Relaxed crystal structures

Sc2Si2O7 (P21/m), relaxed in r2SCAN:
{"group": "P2_1/m", "cell": {"a": 4.916, "b": 7.575, "c": 7.074, "beta": 110.62}, "sites": [["Sc", "4f", 0.2291, 0.0098, 0.2486], ["Si", "2e", 0.1628, 0.25, 0.5843], ["Si", "2e", 0.7019, 0.25, 0.1265], ["O", "2e", 0.4119, 0.25, 0.1821], ["O", "2e", 0.9298, 0.25, 0.6973], ["O", "2e", 0.9956, 0.25, 0.3354], ["O", "4f", 0.2214, 0.5754, 0.9747], ["O", "4f", 0.3461, 0.0704, 0.6032]]}

Sc2Sn2O7 (Pmmn), relaxed in r2SCAN:
{"group": "Pmmn", "origin": 2, "cell": {"a": 6.975, "b": 7.143, "c": 5.064}, "sites": [["Sc", "4f", 0.0177, 0.25, 0.0362], ["Sn", "4e", 0.25, 0.0155, 0.5334], ["O", "2a", 0.25, 0.25, 0.3011], ["O", "2a", 0.25, 0.25, 0.796], ["O", "2b", 0.25, 0.75, 0.7276], ["O", "8g", 0.0357, 0.5358, 0.2526]]}

Sc2Ge2O7 (P21/m), relaxed in r2SCAN:
{"group": "P2_1/m", "cell": {"a": 5.112, "b": 7.638, "c": 7.295, "beta": 112.25}, "sites": [["Sc", "4f", 0.2269, 0.0123, 0.2481], ["Ge", "2e", 0.1676, 0.25, 0.5956], ["Ge", "2e", 0.6847, 0.25, 0.1192], ["O", "2e", 0.3949, 0.25, 0.1848], ["O", "2e", 0.917, 0.25, 0.7027], ["O", "2e", 1.0121, 0.25, 0.3307], ["O", "4f", 0.2196, 0.5645, 0.9785], ["O", "4f", 0.3527, 0.0571, 0.6066]]}
